Relaxed structures from a DFT study of Rh on Si's site paired with one Si vacancy in RhSi (Pnma)

They can include metastable forms and reference structures, such as a clean host or a free molecule. Learned potentials proposed many of the starting structures, and made any amorphous part.

A periodic cell (Rh49Si46), relaxed in r2SCAN:
95
Lattice="0 -9.2694 6.3786 0 9.2694 6.3786 -11.0889 0 -6.3786" pbc="T T T"
Rh -11.058 0.786 -5.098
Si -10.044 0.764 -2.853
Si -10.087 -2.316 -2.839
Si -10.071 3.86 -2.848
Rh -8.306 -3.842 -1.917
Rh -8.306 -0.79 -1.917
Rh -8.33 2.305 -1.925
Rh -5.559 2.339 -1.318
Rh -5.565 -0.608 -1.191
Si -7.311 -5.417 -0.369
Si -7.224 -2.316 -0.401
Si -7.311 0.785 -0.369
Si -7.298 3.864 -0.378
Si -1.72 0.843 -0.348
Si -9.348 -3.84 0.323
Si -9.348 -0.792 0.323
Si -3.785 2.401 0.34
Si -9.343 5.419 0.324
Si -9.332 -6.96 0.358
Si -3.775 -0.739 0.405
Si -9.332 2.328 0.358
Rh -11.088 6.953 1.241
Rh -5.521 -5.5 1.291
Rh -11.069 -5.351 1.264
Rh -11.051 -2.316 1.348
Rh -5.503 -2.316 1.258
Rh -11.068 0.719 1.264
Rh -5.521 0.868 1.291
Rh -11.058 3.852 1.281
Rh -5.514 3.974 1.289
Rh -8.278 -8.541 1.871
Rh -8.302 -5.406 1.864
Rh -8.265 -2.316 1.863
Rh -2.758 -2.316 1.878
Rh -8.302 0.773 1.864
Rh -2.741 0.871 1.86
Rh -8.278 3.909 1.871
Rh -2.744 3.987 1.866
Rh -8.297 6.953 1.856
Si -6.566 -7.006 2.802
Si -6.555 -3.886 2.764
Si -1.022 -3.838 2.796
Si -1.022 -0.794 2.796
Si -6.555 -0.746 2.764
Si -6.566 2.374 2.802
Si -1.006 2.354 2.802
Si -6.502 5.553 2.861
Si -6.502 8.354 2.861
Si -4.514 -8.525 3.523
Si -4.499 -5.422 3.503
Si -10.042 -2.316 3.528
Si -4.532 -2.316 3.532
Si -10.071 0.778 3.531
Si -4.499 0.79 3.503
Si -10.044 3.874 3.525
Si -4.514 3.893 3.523
Rh -4.604 6.953 3.453
Rh -8.337 -3.893 4.431
Rh -2.83 -3.866 4.394
Rh -2.83 -0.766 4.394
Rh -8.337 -0.739 4.431
Rh -2.778 -6.912 4.462
Rh -8.33 2.332 4.453
Rh -2.778 2.28 4.462
Rh -2.792 5.236 4.547
Rh -2.792 8.671 4.547
Rh -5.586 -3.934 5.005
Rh -0.004 -3.931 5.016
Rh -5.586 -0.698 5.005
Rh -0.004 -0.701 5.016
Rh -0.006 -6.938 5.07
Rh -5.56 2.298 5.061
Rh -0.006 2.306 5.07
Rh -0.016 5.408 5.058
Rh -5.565 5.245 5.188
Si -7.33 -2.316 5.911
Si -1.808 6.953 5.947
Si -1.734 -5.297 5.978
Si -1.734 0.665 5.978
Si -7.298 0.773 6.001
Si -1.72 3.794 6.03
Si -3.781 -3.815 6.594
Si -3.781 -0.817 6.594
Si -9.343 -0.782 6.702
Si -3.785 2.237 6.718
Si -3.775 5.377 6.784
Rh -5.537 -2.316 7.412
Rh -5.514 0.663 7.668
Rh -2.7 -2.316 8.067
Rh -2.744 0.651 8.244
Rh -2.741 3.767 8.239
Si -1.043 -3.848 9.228
Si -1.043 -0.784 9.228
Si -1.006 2.284 9.181
Rh -0.016 -0.77 11.437

A periodic cell (Rh49Si46), relaxed in r2SCAN:
95
Lattice="0 -9.2694 6.3786 0 9.2694 6.3786 -11.0889 0 -6.3786" pbc="T T T"
Rh -11.059 0.916 -5.12
Si -10.034 -2.381 -2.829
Si -10.061 0.796 -2.847
Si -10.074 3.89 -2.817
Rh -8.301 -3.863 -1.893
Rh -8.352 -0.796 -1.899
Rh -8.349 2.32 -1.9
Rh -11.063 -3.994 -1.298
Rh -5.574 -0.743 -1.257
Rh -5.591 2.281 -1.283
Si -7.315 -5.413 -0.372
Si -7.278 -2.321 -0.358
Si -7.328 0.764 -0.357
Si -7.28 3.854 -0.354
Si -1.754 0.833 -0.325
Si -9.322 -6.914 0.344
Si -9.379 -0.782 0.348
Si -9.331 -3.833 0.361
Si -3.787 -0.732 0.42
Si -9.368 2.33 0.369
Si -3.815 2.451 0.351
Si -9.344 5.404 0.361
Rh -11.029 3.843 1.246
Rh -5.566 -5.469 1.272
Rh -11.066 -5.333 1.282
Rh -5.508 -2.33 1.307
Rh -11.077 0.75 1.289
Rh -5.536 0.789 1.3
Rh -5.534 3.812 1.322
Rh -11.061 6.898 1.299
Rh -8.311 -8.522 1.883
Rh -8.313 -5.384 1.902
Rh -8.288 -2.307 1.897
Rh -2.748 -2.29 1.93
Rh -8.311 0.767 1.893
Rh -2.762 0.902 1.89
Rh -8.295 3.871 1.897
Rh -2.733 4.021 1.855
Rh -8.292 6.918 1.899
Si -1.006 -0.616 2.639
Si -6.615 -7.008 2.796
Si -6.547 -3.879 2.824
Si -6.544 -0.782 2.831
Si -6.588 2.327 2.814
Si -1.057 2.439 2.809
Si -6.519 5.399 2.82
Si -6.584 8.47 2.839
Si -4.622 -5.562 3.448
Si -4.531 -8.531 3.534
Si -10.056 -2.308 3.543
Si -4.551 0.78 3.532
Si -10.091 3.875 3.491
Si -4.511 3.89 3.524
Si -4.475 -2.389 3.582
Si -10.061 0.778 3.561
Si -4.544 6.945 3.659
Si -1.384 -2.53 3.977
Rh -2.797 -4.313 4.078
Rh -2.796 -0.661 4.441
Rh -2.825 -7.015 4.472
Rh -8.305 -3.86 4.49
Rh -8.317 -0.811 4.49
Rh -8.352 2.312 4.469
Rh -2.811 2.334 4.458
Rh -2.784 5.347 4.534
Rh -2.79 8.59 4.579
Rh -5.487 -3.946 5.02
Rh -0.053 -0.697 4.996
Rh -0.043 -6.938 5.076
Rh -5.53 -0.803 5.091
Rh -5.589 2.305 5.062
Rh -0.03 2.312 5.058
Rh -5.542 5.371 5.129
Rh -0.01 5.443 5.091
Si -1.816 -5.325 6.005
Si -7.218 -2.35 6.03
Si -7.304 0.746 6.002
Si -1.746 0.759 6.022
Si -1.733 3.848 6.026
Si -1.77 6.939 6.048
Rh -2.365 -2.894 6.192
Si -3.714 -0.963 6.716
Si -3.851 2.204 6.671
Si -9.365 -0.824 6.766
Si -3.754 5.349 6.82
Rh -5.492 -2.266 7.735
Rh -0.008 -2.319 7.686
Rh -5.528 0.716 7.663
Rh -2.779 3.593 8.144
Rh -2.752 0.69 8.246
Rh -2.737 -2.207 8.6
Si -1.046 -3.827 9.235
Si -1.017 2.368 9.208
Si -1.027 -0.74 9.263
Rh -0.01 -0.749 11.475

A periodic cell (Rh49Si46), relaxed in r2SCAN:
95
Lattice="0 -9.2694 6.3786 0 9.2694 6.3786 -11.0889 0 -6.3786" pbc="T T T"
Si -10.064 -2.327 -2.809
Si -10.066 0.77 -2.834
Si -10.079 3.848 -2.841
Rh -8.313 -3.869 -1.894
Rh -8.293 -0.759 -1.904
Rh -8.33 2.332 -1.881
Rh -5.536 -0.752 -1.323
Rh -11.058 -0.734 -1.328
Rh -11.082 5.411 -1.33
Rh -5.548 2.35 -1.248
Si -7.27 -2.317 -0.388
Si -7.255 0.766 -0.352
Si -7.249 3.916 -0.387
Si -7.304 -5.401 -0.345
Si -1.749 0.768 -0.343
Si -9.313 -0.776 0.346
Si -3.773 -0.811 0.322
Si -9.37 -6.928 0.392
Si -9.37 -3.826 0.351
Si -9.318 2.295 0.358
Si -3.764 2.301 0.426
Si -9.32 5.391 0.36
Rh -5.482 -2.362 1.179
Rh -11.08 -5.386 1.268
Rh -5.519 -5.342 1.319
Rh -0.004 0.723 1.313
Rh -11.07 0.789 1.258
Rh -11.053 3.849 1.278
Rh -5.503 3.844 1.29
Rh -11.03 6.916 1.268
Rh -5.502 0.643 1.351
Rh -2.668 -2.428 1.766
Rh -2.75 3.98 1.835
Rh -8.317 -8.459 1.912
Rh -8.3 -5.353 1.902
Rh -8.271 -2.311 1.893
Rh -8.274 0.735 1.895
Rh -8.281 3.834 1.89
Rh -8.295 6.937 1.91
Rh -2.756 0.612 1.955
Si -1.006 -3.882 2.827
Si -6.531 2.263 2.808
Si -1.054 2.301 2.786
Si -6.572 5.359 2.842
Si -6.534 8.516 2.784
Si -6.586 -6.865 2.885
Si -6.501 -3.757 2.859
Si -6.507 -0.906 2.949
Si -1.079 -0.876 2.89
Si -10.072 -2.288 3.513
Rh -4.25 -1.612 3.536
Si -10.057 0.783 3.534
Si -4.503 3.842 3.506
Si -4.534 -8.452 3.564
Si -4.528 -5.355 3.564
Si -10.042 3.856 3.55
Si -4.524 6.94 3.559
Si -4.44 0.709 3.677
Rh -2.823 -4.004 4.408
Rh -2.792 2.352 4.441
Rh -2.77 5.391 4.45
Rh -2.786 -6.964 4.506
Rh -8.325 -3.827 4.477
Rh -8.378 -0.764 4.472
Rh -8.323 2.323 4.475
Rh -2.788 8.528 4.485
Rh -0.012 -3.924 5.034
Rh -0.013 -6.957 5.084
Rh -5.54 -3.737 5.067
Rh -5.553 2.309 5.081
Rh -0.025 2.288 5.071
Rh -5.545 5.328 5.062
Rh -5.739 -0.653 5.435
Rh -2.339 -1.681 5.529
Si -1.75 -5.357 5.996
Si -7.327 -2.316 6.049
Si -1.782 0.669 5.952
Si -1.711 3.853 5.987
Si -1.704 6.939 5.955
Si -7.364 0.848 6.072
Si -3.695 -3.679 6.633
Si -3.77 2.31 6.698
Si -3.773 5.349 6.676
Si -9.346 -0.772 6.756
Si -3.936 -0.738 6.877
Rh -5.544 -2.419 7.713
Rh -0.005 -2.257 7.67
Rh -5.549 0.958 7.733
Rh -2.739 3.816 8.242
Rh -2.757 -2.248 8.304
Rh -2.758 0.791 8.281
Si -1.003 -3.84 9.174
Si -1.021 -0.73 9.201
Si -1.015 2.317 9.211
Rh -0.029 -0.746 11.455

A periodic cell (Rh49Si46), relaxed in r2SCAN:
95
Lattice="0 -9.2694 6.3786 0 9.2694 6.3786 -11.0889 0 -6.3786" pbc="T T T"
Rh -11.087 0.768 -5.074
Si -10.055 0.779 -2.853
Si -10.083 -2.314 -2.807
Si -10.07 3.86 -2.828
Rh -8.32 -3.854 -1.884
Rh -8.286 -0.759 -1.883
Rh -8.33 2.328 -1.89
Rh -11.01 -0.706 -1.32
Rh -5.526 -0.734 -1.276
Rh -5.563 2.364 -1.293
Si -7.257 -2.313 -0.357
Si -7.272 0.78 -0.351
Si -7.275 3.899 -0.37
Si -7.315 -5.407 -0.345
Si -1.764 0.796 -0.338
Si -3.806 2.36 0.334
Si -9.344 -6.944 0.38
Si -9.357 -3.835 0.363
Si -9.301 -0.78 0.372
Si -9.328 2.298 0.367
Si -9.344 5.405 0.373
Si -3.728 -0.804 0.455
Rh -11.073 -5.388 1.276
Rh -5.527 -5.356 1.307
Rh -5.529 -2.317 1.274
Rh -5.52 0.723 1.322
Rh -11.074 0.759 1.278
Rh -11.064 3.835 1.29
Rh -5.524 3.829 1.302
Rh -11.076 6.933 1.301
Rh -2.708 -2.624 1.754
Rh -8.301 -8.493 1.9
Rh -8.298 -5.374 1.905
Rh -8.302 -2.317 1.907
Rh -8.293 0.751 1.912
Rh -2.768 0.928 1.911
Rh -8.299 3.852 1.898
Rh -2.755 3.918 1.852
Rh -8.316 6.95 1.916
Si -6.568 -6.912 2.839
Si -1.085 -0.785 2.846
Si -6.573 2.293 2.819
Si -1.015 2.343 2.83
Si -6.575 5.381 2.835
Si -6.545 8.503 2.837
Si -1 -3.908 2.857
Si -6.536 -3.786 2.876
Si -6.533 -0.853 2.893
Si -10.089 -2.307 3.538
Si -4.514 3.829 3.524
Si -4.524 -8.472 3.561
Si -4.527 -5.313 3.552
Si -10.072 0.769 3.555
Si -4.528 0.772 3.568
Si -10.044 3.852 3.564
Si -4.54 6.949 3.605
Rh -3.287 -1.187 3.699
Rh -2.794 -6.937 4.482
Rh -8.356 -3.855 4.483
Rh -2.827 -3.947 4.456
Rh -8.382 -0.784 4.479
Rh -8.331 2.312 4.488
Rh -2.785 2.308 4.492
Rh -2.794 5.358 4.458
Rh -2.788 8.54 4.527
Rh -0.019 -6.955 5.089
Rh -0.007 -3.915 5.054
Rh -5.604 -3.809 5.116
Rh -5.564 2.293 5.085
Rh -0.017 2.289 5.081
Rh -5.57 5.33 5.07
Rh -0.018 5.402 5.076
Rh -5.662 -0.745 5.164
Rh -2.092 -1.784 5.82
Si -1.742 -5.343 5.998
Si -7.322 -2.316 6.031
Si -1.748 0.671 5.968
Si -7.315 0.762 6.026
Si -1.73 3.838 6
Si -1.752 6.926 5.98
Si -3.753 -3.727 6.679
Si -3.787 2.27 6.715
Si -3.829 5.309 6.66
Si -9.363 -0.779 6.757
Si -3.928 -0.825 6.78
Rh -5.564 -2.355 7.704
Rh -0.016 -2.274 7.679
Rh -5.539 0.828 7.693
Rh -2.741 3.78 8.248
Rh -2.768 0.724 8.264
Rh -2.781 -2.318 8.375
Si -1.016 -3.861 9.196
Si -1.039 -0.763 9.228
Si -1.016 2.291 9.209
Rh -0.039 -0.763 11.471

A periodic cell (Rh49Si46), relaxed in r2SCAN:
95
Lattice="0 -9.2694 6.3786 0 9.2694 6.3786 -11.0889 0 -6.3786" pbc="T T T"
Rh -11.057 0.713 -5.087
Si -10.061 0.681 -2.841
Si -10.046 3.832 -2.842
Rh -8.325 -3.941 -1.853
Rh -8.326 -0.696 -1.853
Rh -8.329 2.305 -1.908
Rh -5.543 -0.741 -1.278
Rh -5.557 2.324 -1.301
Si -7.289 -5.418 -0.361
Si -7.311 -2.318 -0.401
Si -7.289 0.781 -0.361
Si -7.29 3.864 -0.373
Si -1.733 0.831 -0.349
Si -9.344 -3.831 0.345
Si -9.344 -0.806 0.345
Si -3.786 2.368 0.347
Si -9.341 5.438 0.345
Si -9.329 -6.975 0.361
Si -3.776 -0.743 0.364
Si -9.329 2.337 0.361
Rh -11.059 -5.413 1.276
Rh -5.527 -5.437 1.283
Rh -5.528 -2.319 1.273
Rh -11.059 0.776 1.277
Rh -5.527 0.8 1.283
Rh -11.057 3.919 1.292
Rh -5.513 3.925 1.286
Rh -11.05 -2.318 1.355
Rh -2.742 3.948 1.846
Rh -8.289 -8.548 1.897
Rh -8.299 -5.418 1.882
Rh -8.291 -2.319 1.906
Rh -2.772 -2.318 1.86
Rh -8.299 0.781 1.882
Rh -2.745 0.838 1.859
Rh -8.289 3.911 1.897
Rh -8.29 6.951 1.854
Si -6.567 -6.985 2.8
Si -6.561 -3.863 2.803
Si -0.982 -3.764 2.812
Si -0.982 -0.874 2.813
Si -6.561 -0.774 2.804
Si -6.566 2.348 2.8
Si -1.004 2.301 2.807
Si -6.578 5.427 2.862
Si -6.579 8.475 2.863
Si -4.514 -8.493 3.531
Si -4.546 -5.43 3.511
Si -4.504 -2.319 3.531
Si -10.046 0.8 3.537
Si -4.545 0.792 3.511
Si -4.514 3.856 3.531
Si -10.061 3.951 3.537
Si -10.062 -2.318 3.585
Si -4.526 6.951 3.65
Rh -2.829 -3.995 4.315
Rh -2.829 -0.643 4.317
Rh -2.781 -6.93 4.467
Rh -8.326 -3.87 4.476
Rh -8.326 -0.768 4.476
Rh -8.329 2.328 4.47
Rh -2.781 2.293 4.466
Rh -2.774 5.288 4.508
Rh -2.774 8.615 4.508
Rh -0.052 -3.843 5.045
Rh -0.052 -0.793 5.046
Rh -0.006 -6.917 5.069
Rh -5.56 -3.864 5.069
Rh -5.56 -0.773 5.069
Rh -5.557 2.308 5.078
Rh -0.006 2.28 5.069
Rh -0.007 5.335 5.059
Rh -5.543 5.374 5.101
Si -1.772 6.951 5.938
Si -1.708 -5.311 5.978
Si -7.281 -2.319 6.029
Si -1.708 0.675 5.979
Si -7.29 0.768 6.005
Si -1.733 3.802 6.029
Rh -1.968 -2.32 6.079
Si -3.775 -3.749 6.696
Si -3.774 -0.888 6.696
Si -9.341 -0.805 6.724
Si -3.787 2.264 6.725
Si -3.776 5.375 6.743
Rh -0.033 6.951 7.544
Rh -5.507 -2.318 7.695
Rh -5.513 0.707 7.664
Rh -2.742 0.686 8.225
Rh -2.745 3.793 8.237
Rh -2.747 -2.317 8.544
Si -0.998 -3.883 9.232
Si -0.998 -0.753 9.232
Si -1.004 2.331 9.186
Rh -0.007 -0.702 11.437

A periodic cell (Rh49Si46), relaxed in r2SCAN:
95
Lattice="0 -9.2694 6.3786 0 9.2694 6.3786 -11.0889 0 -6.3786" pbc="T T T"
Rh -11.081 0.858 -5.097
Si -10.051 0.849 -2.877
Si -10.064 3.88 -2.816
Si -10.14 -2.318 -2.748
Rh -8.334 -3.877 -1.895
Rh -8.334 -0.76 -1.895
Rh -8.333 2.337 -1.894
Rh -5.558 -0.755 -1.273
Rh -5.566 2.344 -1.27
Si -7.293 -5.41 -0.364
Si -7.289 -2.318 -0.38
Si -7.293 0.773 -0.364
Si -1.777 0.834 -0.345
Si -7.271 3.871 -0.336
Si -9.357 -3.844 0.329
Si -9.357 -0.793 0.329
Si -9.342 -6.923 0.356
Si -3.789 -0.739 0.375
Si -9.342 2.286 0.356
Si -3.8 2.436 0.369
Si -9.355 5.396 0.403
Rh -5.533 -5.412 1.306
Rh -11.059 -5.33 1.292
Rh -5.512 -2.318 1.286
Rh -11.059 0.694 1.292
Rh -5.533 0.775 1.306
Rh -11.081 3.775 1.282
Rh -5.536 3.799 1.35
Rh -11.002 -2.318 1.467
Rh -8.311 -8.473 1.897
Rh -8.301 -5.378 1.898
Rh -8.268 -2.318 1.905
Rh -2.747 -2.318 1.864
Rh -8.301 0.741 1.897
Rh -2.768 0.855 1.87
Rh -8.311 3.836 1.897
Rh -8.339 6.951 1.931
Rh -2.714 3.894 1.95
Si -6.571 -6.944 2.838
Si -6.573 -3.856 2.831
Si -1.016 -3.907 2.764
Si -6.573 -0.781 2.831
Si -1.016 -0.73 2.764
Si -6.571 2.307 2.838
Si -1.054 2.375 2.83
Si -6.561 5.391 2.828
Si -6.561 8.511 2.828
Si -4.482 -2.319 3.491
Si -10.051 3.783 3.501
Si -4.524 -8.493 3.559
Si -4.55 -5.391 3.552
Si -10.035 -2.318 3.638
Si -10.064 0.753 3.563
Si -4.55 0.755 3.553
Si -4.524 3.856 3.559
Si -4.524 6.951 3.574
Rh -2.806 -3.972 4.331
Rh -2.806 -0.666 4.332
Rh -2.803 -6.884 4.52
Rh -8.336 -3.87 4.507
Rh -8.336 -0.766 4.507
Rh -2.803 2.247 4.52
Rh -8.332 2.295 4.485
Rh -2.797 5.333 4.518
Rh -2.797 8.569 4.518
Rh -0.023 -4.069 4.995
Rh -0.023 -0.568 4.995
Rh -0.029 -6.973 5.075
Rh -5.572 -3.786 5.07
Rh -5.572 -0.85 5.07
Rh -5.566 2.289 5.108
Rh -0.03 2.336 5.075
Rh -5.558 5.388 5.106
Rh -0.027 5.385 5.124
Rh -1.681 -2.319 6.033
Si -7.271 0.761 6.043
Si -1.777 3.799 6.033
Si -1.773 6.951 5.997
Si -1.825 -5.241 6.096
Si -7.331 -2.318 6.081
Si -3.903 -2.318 6.109
Si -1.825 0.605 6.096
Si -3.8 2.196 6.748
Si -9.355 -0.763 6.782
Si -3.789 5.372 6.753
Rh -5.545 -2.318 7.749
Rh -5.536 0.833 7.728
Rh -0.011 6.951 7.682
Rh -2.768 3.777 8.248
Rh -2.714 0.739 8.329
Rh -2.718 -2.318 8.419
Si -1.054 2.257 9.208
Si -1.054 -3.863 9.265
Si -1.054 -0.774 9.265
Rh -0.027 -0.753 11.502
